Relaxed structures: amorphous SiO2/HfO2 with an oxide layer of 75% Ta and 25% Nd

Each slab has the added oxide between SiO2 below and HfO2 above. Learned potentials melted, quenched and relaxed it. DFT then relaxed only its middle, for up to 12 steps.

A slab (Hf24Nd2O114Si24Ta6), relaxed in r2SCAN:
170
Lattice="10.5 0 0 0 10.5 0 0 0 30" pbc="T T F"
O 8.882 0.385 5.271
O 0.942 1.291 5.364
O 3.593 0.827 5.498
O 0.524 9.231 5.494
O 6.196 0.616 5.583
O 0.556 6.672 5.725
Si 10.387 0.167 5.851
O 2.601 3.229 6.006
Si 7.65 1.052 6.117
Si 2.325 1.642 6.107
O 7.774 2.646 6.064
O 9.667 4.363 6.222
O 2.803 8.039 6.23
Si 1.197 8.036 6.346
O 5.389 7.23 6.413
Si 4.857 0.524 6.482
O 7.023 5.058 6.487
Si 8.195 3.984 6.843
O 4.294 5.002 6.818
Si 0.125 5.529 6.792
Si 5.708 5.776 7.075
Si 4.173 8.086 7.09
Si 2.924 4.26 7.221
O 4.696 9.592 7.183
O 10.269 0.291 7.461
O 1.544 5.079 7.452
O 7.701 0.554 7.669
O 2.305 1.253 7.71
O 4.858 1.587 7.739
O 9.619 6.216 7.885
O 0.794 8.129 7.943
O 8.339 3.732 8.44
O 8.791 8.791 8.366
Si 8.999 10.402 8.371
Si 3.509 1.893 8.617
O 3.242 3.494 8.626
O 3.883 7.493 8.584
Si 9.894 7.629 8.622
O 5.988 5.991 8.662
Si 4.857 6.693 9.627
O 9.029 0.402 9.908
Si 8.33 3.986 10.003
O 3.559 1.252 10.134
O 10.249 7.42 10.158
O 9.606 3.073 10.427
O 3.93 5.58 10.353
O 6.892 3.446 10.499
O 8.666 5.427 10.642
O 5.569 7.605 10.748
O 1.591 4.372 11.237
O 6.949 9.926 11.216
Si 8.302 0.291 11.35
O 0.882 1.338 11.324
Si 9.293 6.767 11.288
O 8.086 7.771 11.462
Si 4.081 0.816 11.645
Si 2.935 5.263 11.575
Si 6.628 8.402 11.677
Ta 0.334 3.083 11.812
O 5.255 1.894 11.95
Si 6.618 2.726 11.93
O 4.384 9.795 11.988
O 7.864 1.672 12.07
O 2.474 6.699 12.176
O 9.426 10.218 12.408
O 10.331 6.727 12.538
O 1.487 8.981 12.483
O 3.646 4.401 12.723
Ta 0.679 0.167 12.902
O 9.489 3.982 12.901
O 2.986 1.126 12.97
O 6.717 3.906 13.022
Si 1.234 7.413 12.961
O 6.337 8.273 13.285
O 0.53 2.143 13.597
O 7.989 6.279 13.62
Nd 4.086 8.581 14.007
Ta 8.191 4.454 14.188
O 4.583 6.36 14.431
Si 3.517 1.446 14.528
O 1.505 7.311 14.535
O 4.466 2.733 14.617
Ta 3.95 4.629 14.621
O 0.581 10.102 14.684
Ta 7.268 7.463 14.974
O 4.069 0.092 15.246
O 7.6 2.941 15.196
O 2.216 4.456 15.347
O 8.891 8.262 15.411
O 2.22 1.594 15.505
O 9.822 4.482 15.47
Hf 0.616 2.863 15.569
O 7.089 5.732 15.822
O 5.958 8.679 15.764
O 9.783 1.478 16.044
Nd 0.43 6.354 16.4
Hf 10.043 9.823 16.375
O 4.603 4.742 16.518
Hf 8.053 2.157 16.896
O 3.011 8.66 16.995
Hf 2.984 0.231 17.177
O 6.356 1.188 17.193
O 3.623 2.218 17.477
O 1.232 3.306 17.529
O 0.228 8.321 17.533
O 8.354 10.321 17.536
O 1.002 0.149 17.61
O 2.447 6.029 17.598
Hf 6.341 9.494 17.618
Hf 6.14 5.546 17.713
O 7.301 7.544 17.667
O 7.464 3.89 17.793
Ta 3.104 4.092 17.752
Si 3.245 7.431 18.036
O 4.804 7.079 18.144
O 4.685 10.41 18.315
Hf 5.244 1.99 18.723
O 9.291 2.228 18.657
O 4.915 4.033 18.733
O 9.447 5.877 18.706
Hf 8.339 7.41 19.348
Hf 1.058 9.412 19.406
O 2.512 0.471 19.47
Hf 0.912 2.378 19.525
Hf 8.665 4.156 19.491
O 2.546 7.84 19.46
Hf 8.639 0.365 19.61
O 2.572 3.819 19.553
O 6.955 9.317 19.633
O 6.997 5.713 19.695
O 9.585 8.953 19.718
O 6.966 1.944 19.811
O 0.036 0.624 20.187
O 10.421 3.801 20.311
O 4.481 2.109 20.705
O 4.442 5.745 20.908
O 4.4 9.198 21.003
O 7.818 3.945 21.375
O 7.828 7.445 21.383
O 1.867 9.228 21.449
Hf 3.379 0.408 21.451
O 7.848 0.374 21.459
O 1.988 2.218 21.482
Hf 3.375 4.063 21.488
Hf 3.411 7.429 21.504
O 2.067 5.714 21.576
Hf 6.336 2.201 21.78
Hf 6.335 5.704 21.779
Hf 6.335 9.202 21.783
O 5.445 0.451 22.405
O 9.921 2.192 22.436
O 5.447 3.952 22.398
O 9.92 5.697 22.439
O 5.445 7.452 22.406
O 9.919 9.195 22.447
Hf 8.859 3.95 23.139
Hf 8.857 7.45 23.148
Hf 8.857 0.45 23.152
O 2.498 0.448 23.325
O 2.5 3.951 23.324
O 2.502 7.45 23.336
Hf 1.171 2.197 23.372
Hf 1.172 5.698 23.374
Hf 1.172 9.195 23.378
O 7.643 2.199 23.499
O 7.641 5.694 23.495
O 7.641 9.196 23.505
O 0.132 0.45 24.221
O 0.132 3.945 24.212
O 0.131 7.444 24.219

A slab (Hf24Nd2O114Si24Ta6), relaxed in r2SCAN:
170
Lattice="10.5 0 0 0 10.5 0 0 0 30" pbc="T T F"
O 8.595 2.858 5.364
O 0.786 3.398 5.54
O 10.207 0.818 5.628
O 5.875 2.416 5.685
O 2.65 5.409 5.702
O 3.262 2.797 5.838
O 3.583 8.041 5.912
O 1.741 9.798 5.904
Si 10.053 2.413 5.966
O 4.184 0.282 6.124
Si 2.167 3.931 6.243
Si 7.246 3.088 6.265
O 9.866 8.601 6.322
Si 4.482 1.883 6.369
Si 0.245 10.005 6.438
O 7.181 4.684 6.547
O 5.073 6.066 6.476
Si 3.532 6.531 6.516
O 7.477 7.368 6.514
Si 3.209 9.513 6.5
Si 6.567 6.095 7.051
Si 8.673 8.107 7.346
O 10.048 2.59 7.576
O 7.49 2.323 7.674
O 2.063 4.099 7.878
O 4.572 2.184 7.958
O 2.935 6.519 8.037
O 0.291 10.341 8.028
O 3.147 9.309 8.102
O 8.343 9.506 8.141
Si 8.811 2.454 8.596
O 8.938 7.068 8.615
O 6.499 6.269 8.671
Si 2.335 5.307 8.948
Si 9.527 10.202 9.038
O 5.32 10.256 9.117
Si 4.944 1.357 9.282
O 8.543 3.782 9.401
O 9.004 1.163 9.497
Si 3.731 9.901 9.478
Si 7.696 6.804 9.659
O 3.457 0.993 9.895
O 3.582 4.82 9.919
O 1.096 5.532 9.983
O 6.055 2.046 10.225
O 9.827 9.568 10.514
O 7.142 8.004 10.616
O 3.251 9.035 10.715
O 8.28 5.816 10.778
Si 8.601 4.264 10.914
O 10.06 3.857 11.445
Si 3.652 4.551 11.517
Si 0.811 4.892 11.486
Si 6.115 2.708 11.685
O 1.301 0.232 11.764
O 7.403 3.669 11.812
O 4.681 3.364 11.939
Si 10.238 10.341 11.93
O 2.153 4.135 11.974
Si 2.394 9.5 12.046
O 9.074 1 12.237
Si 7.317 8.11 12.238
O 4.13 5.876 12.292
O 1.458 8.201 12.268
O 0.33 5.93 12.598
O 7.113 9.689 12.694
O 8.663 7.477 12.771
O 6.5 1.674 12.915
O 6.002 7.552 13.04
Si 7.767 0.604 13.095
O 3.412 9.898 13.204
O 10.062 9.491 13.303
Ta 0.041 7.593 13.448
Si 5.068 6.274 13.553
O 5.965 5.074 14.051
Nd 4.92 9.261 14.63
O 7.917 0.702 14.718
O 4.221 7.093 14.671
O 1.57 7.385 14.688
Nd 6.898 3.372 15.088
O 9.619 7.135 15.208
O 9.165 3.684 15.449
O 4.591 2.845 15.778
Ta 2.636 7.29 16.183
O 3.605 8.823 16.421
O 3.382 5.518 16.46
Ta 7.901 0.127 16.591
O 9.244 9.317 16.704
O 6.486 9.511 16.667
Ta 10.287 4.132 16.806
O 0.874 5.716 16.901
O 7.179 1.894 17.009
O 0.847 2.591 17.001
O 6.046 4.863 16.968
Ta 9.774 7.466 17.003
O 1.071 8.351 17.027
Ta 4.317 4.04 17.077
O 8.869 5.598 17.368
O 8.156 7.653 18.412
Hf 7.144 5.725 18.51
O 7.996 0.195 18.638
O 2.697 3.898 18.57
O 2.731 7.158 18.619
O 2.644 0.322 18.696
O 5.072 3.197 18.687
O 0.185 0.261 18.801
O 10.453 3.946 18.835
O 5.645 7.242 18.796
O 5.456 0.237 18.931
Hf 1.406 1.96 18.939
O 0.139 7.233 18.935
O 7.662 3.782 18.96
Hf 1.533 9.087 18.979
Hf 6.715 1.963 19.082
Hf 6.632 9.041 19.093
Hf 1.471 5.565 19.171
Hf 4.005 0.301 20.305
Hf 9.361 0.273 20.316
O 8.171 5.723 20.344
Hf 4.176 7.172 20.258
Hf 4.055 3.754 20.375
Hf 9.15 3.825 20.387
Hf 9.284 7.384 20.407
O 2.984 8.964 20.403
O 8.177 1.942 20.534
O 2.869 2.066 20.462
O 2.886 5.514 20.589
O 8.12 9.062 20.563
O 0.188 2.063 20.679
O 5.401 5.416 20.684
O 0.242 9.047 20.737
O 5.44 2.03 20.824
O 0.191 5.5 20.819
O 5.453 8.935 20.77
O 4.307 0.257 22.441
O 9.558 0.263 22.435
O 4.304 3.76 22.439
O 9.552 3.762 22.436
O 4.306 7.26 22.442
O 9.555 7.254 22.438
O 1.583 0.255 22.637
O 6.835 0.257 22.628
O 1.581 3.757 22.641
O 6.831 3.757 22.629
O 1.583 7.25 22.64
O 6.833 7.257 22.63
Hf 0.469 2.006 22.922
Hf 5.717 2.006 22.919
Hf 0.467 5.504 22.928
Hf 5.717 5.507 22.918
Hf 0.47 9.004 22.922
Hf 5.716 9.007 22.923
Hf 3.054 0.254 24.026
Hf 8.304 0.257 24.018
Hf 3.055 3.754 24.027
Hf 8.301 3.756 24.02
Hf 3.054 7.253 24.029
Hf 8.302 7.255 24.02
O 4.348 2.006 24.392
O 7.154 2.006 24.446
O 9.595 2.009 24.391
O 4.351 5.507 24.395
O 7.155 5.507 24.444
O 9.596 5.505 24.4
O 4.348 9.009 24.398
O 7.156 9.007 24.446
O 9.596 9.009 24.389
O 1.906 2.005 24.453
O 1.908 5.504 24.459
O 1.906 9.003 24.451

A slab (Hf24Nd2O114Si24Ta6), relaxed in r2SCAN:
170
Lattice="10.5 0 0 0 10.5 0 0 0 30" pbc="T T F"
O 2.804 2.815 5.394
O 8.186 3.61 5.375
O 5.684 2.677 5.541
O 4.209 0.537 5.604
O 9.304 6.249 5.631
O 0.268 4.088 5.715
O 7.726 0.898 5.759
O 0.856 7.983 5.816
Si 4.201 2.12 5.967
Si 7.235 2.443 6.049
Si 9.264 4.665 6.048
O 6.186 9.282 6.037
O 3.549 8.567 6.124
O 8.827 8.846 6.058
Si 1.425 3.113 6.285
Si 9.853 7.605 6.368
Si 4.667 9.713 6.425
Si 7.643 9.903 6.45
O 0.707 1.694 6.679
Si 2.077 8.446 6.8
O 1.689 9.894 7.404
O 4.124 2.274 7.572
O 8.797 4.752 7.603
O 7.365 2.613 7.672
O 1.978 3.761 7.671
Si 0.971 0.713 7.962
O 2.145 7.383 8.033
O 10.065 7.369 7.994
O 4.688 10.034 8.014
O 7.71 10.076 8.061
Si 2.926 2.761 8.539
Si 7.881 3.848 8.589
O 10.11 0.345 8.725
Si 6.167 9.801 8.832
O 1.993 1.491 8.969
Si 0.854 7.152 8.997
O 7.001 4.849 9.467
O 1.027 5.717 9.601
O 6.077 8.324 9.571
O 8.916 3.11 9.702
O 3.099 3.714 9.853
O 6.238 0.372 10.024
O 0.427 8.45 9.984
Si 10.177 9.927 10.145
Si 1.957 4.715 10.491
O 8.669 10.026 10.765
O 0.718 3.828 11.035
Si 9.657 3.414 11.126
Si 7.138 4.959 11.102
Si 5.989 7.886 11.164
O 0.588 0.164 11.26
Si 7.195 10.49 11.293
O 2.805 5.747 11.376
O 6.785 6.493 11.446
O 6.14 3.801 11.578
O 8.664 4.624 11.727
O 4.477 7.678 11.706
O 6.621 9.13 11.995
O 7.021 1.29 12.213
O 9.807 2.232 12.246
O 4.416 2.069 12.429
Si 3.357 6.798 12.454
Si 0.361 1.001 12.63
Si 6.002 2.523 12.59
O 2.1 7.73 12.946
O 1.875 1.425 13.085
O 2.348 3.93 13.161
Si 3.088 2.471 13.281
O 10.178 0.145 13.818
O 3.877 6.039 13.809
O 6.462 3.05 14.003
O 10.078 7.69 14.24
Si 1.207 7.6 14.286
O 3.743 2.895 14.744
Nd 9.508 5.137 14.768
Ta 2.899 4.747 14.879
O 1.395 6.087 14.896
O 7.525 6.165 15.006
O 1.516 8.859 15.284
Hf 9.805 9.466 15.371
O 5.89 0.296 15.786
O 1.417 3.715 15.849
O 8.668 3.252 15.892
O 2.1 1.009 15.996
Nd 5.779 2.894 16.049
O 8.623 0.454 16.206
O 8.161 8.564 16.208
O 3.827 4.777 16.547
Ta 7.437 6.667 16.765
O 9.199 5.738 16.931
Ta 2.093 9.932 16.938
Ta 6.886 10.066 17.053
O 3.992 2.059 17.255
Ta 8.89 2.102 17.258
Ta 1.963 2.625 17.261
O 6.198 5.345 17.314
O 3.586 8.985 17.338
O 0.212 9.428 17.332
O 0.232 1.756 17.536
O 6.168 8.173 17.492
O 7.027 1.644 17.752
O 0.822 4.002 18.461
Hf 4.432 5.101 18.548
O 2.384 0.498 18.59
O 8.654 3.449 18.734
O 3.212 6.773 18.706
O 8.288 10.052 18.704
O 5.516 10.352 18.727
O 0.446 6.955 18.837
O 8.343 7.046 18.775
O 3.054 3.377 18.902
Hf 9.8 5.236 18.951
Hf 4.656 8.347 19.031
Hf 9.757 8.616 19.018
Hf 4.567 1.75 19.183
O 5.611 3.594 19.307
O 5.543 6.472 19.595
Hf 7.386 3.165 20.342
Hf 1.956 6.949 20.283
O 0.756 9.011 20.259
Hf 1.7 3.653 20.424
Hf 7.175 10.429 20.374
Hf 1.742 0.263 20.495
Hf 7.227 7.031 20.461
O 6.056 1.573 20.599
O 0.737 1.879 20.552
O 6.081 8.712 20.559
O 8.272 5.141 20.692
O 0.537 5.265 20.679
O 3.314 8.6 20.669
O 3.385 1.543 20.833
O 8.513 1.579 20.849
O 3.193 5.193 20.778
O 8.635 8.62 20.845
O 2.162 3.402 22.479
O 7.413 3.41 22.482
O 2.167 6.908 22.478
O 7.415 6.906 22.484
O 2.165 10.413 22.482
O 7.416 10.407 22.483
O 4.691 3.405 22.676
O 9.941 3.408 22.678
O 4.693 6.908 22.68
O 9.943 6.906 22.672
O 4.695 10.407 22.673
O 9.943 10.406 22.68
Hf 3.576 1.655 22.966
Hf 8.829 1.656 22.966
Hf 3.58 5.156 22.962
Hf 8.827 5.157 22.967
Hf 3.581 8.658 22.964
Hf 8.829 8.656 22.967
Hf 0.914 3.405 24.066
Hf 6.161 3.405 24.066
Hf 0.915 6.905 24.061
Hf 6.165 6.906 24.069
Hf 0.915 10.406 24.068
Hf 6.164 10.406 24.066
O 2.208 1.658 24.442
O 7.456 1.659 24.437
O 2.209 5.155 24.432
O 7.458 5.158 24.442
O 2.209 8.658 24.434
O 7.459 8.656 24.44
O 5.015 1.656 24.492
O 10.266 1.657 24.494
O 5.017 5.156 24.491
O 10.268 5.159 24.492
O 5.018 8.66 24.494
O 10.268 8.654 24.492

A slab (Hf24Nd2O114Si24Ta6), relaxed in r2SCAN:
170
Lattice="10.5 0 0 0 10.5 0 0 0 30" pbc="T T F"
O 7.322 1.73 5.429
O 6.641 9.567 5.509
O 9.236 10.458 5.538
O 7.77 4.581 5.747
O 7.495 7.1 5.695
O 0.609 8.67 5.654
O 1.306 0.767 5.898
Si 7.697 0.242 5.982
O 10.034 6.24 5.961
O 4.83 7.526 6.097
O 2.22 6.694 6.155
Si 6.352 8.117 6.241
Si 0.179 10.134 6.192
Si 7.357 3.101 6.336
Si 8.454 5.959 6.337
O 3.028 2.708 6.368
O 4.219 4.967 6.457
Si 0.727 7.261 6.455
Si 3.73 6.478 6.721
O 5.844 3.1 6.953
Si 1.938 1.7 7.07
Si 4.263 3.494 7.124
O 8.655 2.882 7.264
O 7.672 0.173 7.616
O 6.643 8.289 7.824
O 0.143 10.117 7.823
O 0.671 2.4 7.871
O 8.443 6.073 7.97
O 0.541 7.594 8.055
O 2.887 0.908 8.156
O 3.634 6.554 8.319
Si 9.725 2.888 8.452
Si 7.491 9.409 8.625
O 3.903 3.24 8.716
Si 0.024 8.908 8.903
O 10.012 4.357 9.086
O 8.917 8.786 9.122
Si 3.636 1.752 9.308
Si 9.009 5.608 9.418
O 5.028 1.097 9.727
O 9.36 1.98 9.805
Si 3.419 6.775 9.9
O 6.737 9.72 9.995
O 0.807 9.286 10.239
O 7.641 5.493 10.294
O 2.06 6.041 10.304
O 3.233 8.334 10.391
O 10.027 6.316 10.488
O 2.665 1.839 10.56
Si 6.105 0.484 10.727
O 4.612 6.084 10.731
O 1.01 3.886 10.883
O 7.215 1.549 11.143
Si 0.798 5.488 11.126
Si 8.718 2.123 11.31
Si 1.962 8.842 11.286
Si 2.212 3.047 11.507
O 8.602 3.67 11.74
Si 7.521 4.868 11.793
O 3.459 3.963 11.916
O 6.019 4.33 12.012
Si 4.594 5.114 12.043
O 5.424 10.452 12.106
O 1.371 7.682 12.221
O 2.322 10.007 12.362
O 9.334 1.479 12.711
O 1.567 2.263 12.738
O 0.649 5.453 12.769
O 7.904 5.792 13.072
O 4.376 5.96 13.379
Ta 5.436 0.251 13.933
Ta 0.897 6.935 13.98
Si 2.378 9.849 13.986
O 7.106 1.145 14.181
O 4.448 1.8 14.205
Si 1.556 2.173 14.294
O 3.924 9.602 14.395
Ta 8.752 1.969 14.539
O 8.122 3.662 14.622
O 1.467 8.669 14.578
O 1.831 0.666 14.751
O 9.688 6.919 14.769
O 0.16 2.671 14.961
O 2.588 3.236 14.97
Ta 8.276 5.614 14.971
O 6.407 9.349 15.04
O 1.926 6.044 15.237
Nd 4.518 6.111 15.544
O 5.496 3.894 15.734
O 6.862 6.431 15.691
Ta 4.221 2.649 15.974
O 8.828 1.243 16.357
O 5.2 0.865 16.525
Nd 1.11 4.257 16.496
O 9.243 4.938 16.623
Ta 5.856 9.568 16.782
O 4.517 8.249 16.887
O 3.415 4.475 16.959
O 2.826 2.038 17.328
O 7.38 9.343 17.938
Hf 9.025 1.374 18.314
O 7.804 3.043 18.442
O 10.418 2.963 18.353
O 7.769 6.495 18.549
O 5.059 6.395 18.618
O 2.539 6.496 18.56
O 10.291 6.546 18.564
O 2.477 9.867 18.571
O 10.011 9.96 18.59
O 4.892 2.931 18.652
Hf 8.878 4.795 18.671
O 4.984 9.953 18.692
Hf 3.678 1.085 18.808
Hf 3.845 4.806 18.861
Hf 3.659 8.167 18.898
Hf 8.945 8.156 18.877
O 7.507 1.012 19.762
O 2.167 4.464 19.935
Hf 6.398 2.893 20.005
Hf 1.109 6.447 20.049
Hf 1.013 9.955 20.022
O 2.202 1.351 20.128
Hf 6.404 6.425 20.105
Hf 6.367 9.924 20.149
Hf 0.88 2.906 20.158
O 7.464 4.675 20.252
O 2.17 8.199 20.367
O 7.547 8.261 20.353
O 10.168 1.235 20.497
O 10.164 4.684 20.473
O 4.953 8.167 20.53
O 10.196 8.208 20.527
O 5.035 1.173 20.567
O 4.996 4.69 20.585
O 0.86 2.94 22.206
O 6.108 2.945 22.199
O 0.862 6.445 22.204
O 6.11 6.441 22.197
O 0.862 9.942 22.209
O 6.111 9.942 22.198
O 3.579 2.942 22.39
O 8.834 2.944 22.398
O 3.584 6.443 22.398
O 8.832 6.446 22.393
O 3.583 9.945 22.391
O 8.836 9.943 22.399
Hf 4.699 1.194 22.678
Hf 9.951 1.194 22.69
Hf 4.697 4.692 22.68
Hf 9.947 4.696 22.684
Hf 4.699 8.195 22.678
Hf 9.951 8.193 22.689
Hf 2.113 2.941 23.788
Hf 7.36 2.942 23.785
Hf 2.113 6.442 23.789
Hf 7.36 6.442 23.783
Hf 2.118 9.942 23.79
Hf 7.363 9.941 23.785
O 0.819 1.194 24.166
O 3.263 1.193 24.207
O 6.067 1.195 24.152
O 8.508 1.193 24.211
O 0.815 4.697 24.157
O 3.257 4.689 24.209
O 6.063 4.693 24.155
O 8.505 4.695 24.208
O 0.821 8.192 24.164
O 3.264 8.196 24.208
O 6.067 8.194 24.153
O 8.509 8.191 24.212

A slab (Hf24Nd2O114Si24Ta6), relaxed in r2SCAN:
170
Lattice="10.5 0 0 0 10.5 0 0 0 30" pbc="T T F"
O 2.17 0.05 5.403
O 4.675 0.869 5.428
O 9.89 1.242 5.363
O 7.197 1.579 5.606
O 4.207 8.718 5.765
O 5.341 3.475 5.884
Si 3.661 10.243 6.033
Si 0.76 0.581 6.056
Si 5.706 1.906 6.148
O 4.379 6.017 6.142
O 2.787 3.875 6.245
Si 8.631 1.666 6.356
Si 4.265 4.461 6.597
Si 4.683 7.5 6.755
O 0.191 9.733 6.763
O 8.65 3.185 6.945
O 0.354 4.46 6.913
O 1.183 1.843 6.981
O 6.298 7.531 7.017
Si 1.56 3.396 7.192
O 8.454 5.859 7.32
Si 9.352 4.511 7.549
O 8.646 0.603 7.598
O 3.704 10.429 7.658
O 5.608 1.663 7.765
Si 7.62 7.162 7.904
O 8.622 8.437 7.901
Si 9.533 9.768 7.905
O 3.813 7.754 8.111
O 4.452 4.374 8.222
Si 4.726 0.668 8.688
O 2.054 3.38 8.738
O 9.582 4.357 9.145
O 10.2 10.177 9.341
Si 3.244 4.264 9.385
O 7.058 6.82 9.377
O 5.631 10.02 9.424
Si 3.422 7.312 9.588
O 2.879 5.791 9.689
O 3.929 1.296 9.889
O 2.2 8.27 10.003
O 0.064 6.686 10.34
O 4.722 7.44 10.533
Si 9.98 5.117 10.566
Si 6.299 7.195 10.741
Si 0.164 0.166 10.818
O 1.479 1.179 10.833
O 3.308 3.474 10.825
O 7.124 0.778 11.033
Si 2.959 1.875 10.998
Si 1.035 7.786 11.033
Si 6.123 10.041 10.972
O 8.582 5.478 11.282
O 6.914 8.625 11.322
O 0.456 4.207 11.444
O 0.38 9.21 11.548
O 9.59 1.04 11.691
O 7.988 3.176 11.683
O 6.477 6.159 11.949
Si 8.084 1.619 12.01
O 4.936 10.135 12.039
Si 7.433 4.661 12.195
O 1.849 7.077 12.223
O 3.34 1.606 12.573
O 6.005 4.03 12.899
Si 3.924 0.145 13.209
Nd 1.078 3.2 13.362
O 3.235 5.155 13.387
O 2.655 9.699 13.362
O 7.595 1.337 13.515
O 8.155 5.094 13.645
Si 2.032 6.246 13.566
Nd 7.944 7.511 13.708
O 0.746 5.402 14.08
O 10.102 7.94 14.077
Ta 4.903 4.695 14.277
O 4.801 0.291 14.58
O 0.593 0.762 14.62
O 9.666 3.223 14.681
Hf 1.151 9.323 14.679
O 2.133 7.266 14.83
O 5.902 6.23 14.858
O 7.42 9.326 14.899
Si 8.606 4.371 15.012
Ta 7.193 0.577 15.234
O 4.599 3.159 15.207
O 1.574 3.195 15.747
Ta 0.396 6.663 15.8
O 9.142 5.667 15.902
O 7.467 3.82 15.998
O 3.914 5.306 16.137
O 2.542 9.565 16.106
O 8.686 1.039 16.156
Hf 0.044 1.864 16.155
O 5.087 8.523 16.308
O 0.311 8.351 16.433
Ta 4.152 10.301 16.518
O 3.399 1.471 16.705
O 6.097 0.785 16.804
Ta 5.061 6.739 16.791
Hf 3.219 3.422 16.856
O 1.148 5.684 17.161
O 6.633 6.163 17.58
O 0.864 1.064 17.679
Hf 7.932 4.688 17.813
O 9.66 3.514 18.393
O 4.063 6.792 18.352
O 4.535 2.916 18.537
O 4.534 10.27 18.492
O 7.225 2.962 18.616
O 9.312 6.202 18.646
Hf 5.888 1.464 18.765
O 2.151 3.685 18.76
O 9.351 9.873 18.827
Hf 0.614 5.005 18.994
Hf 0.616 0.175 19.338
O 1.916 9.199 19.549
O 7.244 7.939 20.026
O 7.322 0.98 20.127
O 7.589 4.892 20.094
O 1.694 6.21 20.063
Hf 3.374 2.893 20.214
Hf 8.646 2.896 20.172
Hf 3.569 6.492 20.244
Hf 3.512 10.01 20.247
O 2.208 1.213 20.263
Ta 8.484 6.587 20.321
Hf 8.247 9.689 20.332
O 4.736 1.321 20.653
O 9.897 1.282 20.694
O 4.328 4.696 20.743
O 10.005 4.568 20.759
O 9.686 8.107 20.827
O 4.433 8.258 20.796
O 8.658 2.945 22.389
O 3.407 2.951 22.393
O 3.399 6.46 22.397
O 8.651 6.455 22.39
O 3.397 9.958 22.394
O 8.648 9.956 22.388
O 0.685 2.953 22.581
O 5.934 2.953 22.581
O 0.678 6.455 22.588
O 5.926 6.456 22.591
O 0.676 9.956 22.588
O 5.925 9.954 22.59
Hf 4.813 1.205 22.877
Hf 10.063 1.205 22.874
Hf 4.817 4.702 22.878
Hf 10.069 4.7 22.872
Hf 4.811 8.206 22.882
Hf 10.062 8.206 22.874
Hf 7.402 2.95 23.973
Hf 2.15 2.953 23.976
Hf 2.148 6.455 23.979
Hf 7.401 6.453 23.975
Hf 2.146 9.956 23.978
Hf 7.398 9.954 23.974
O 8.691 1.2 24.347
O 3.445 4.704 24.347
O 8.696 4.699 24.341
O 8.692 8.205 24.345
O 0.999 1.208 24.403
O 3.441 1.205 24.351
O 6.251 1.206 24.402
O 1.005 4.702 24.402
O 6.257 4.701 24.402
O 0.999 8.205 24.402
O 3.44 8.21 24.354
O 6.252 8.204 24.405
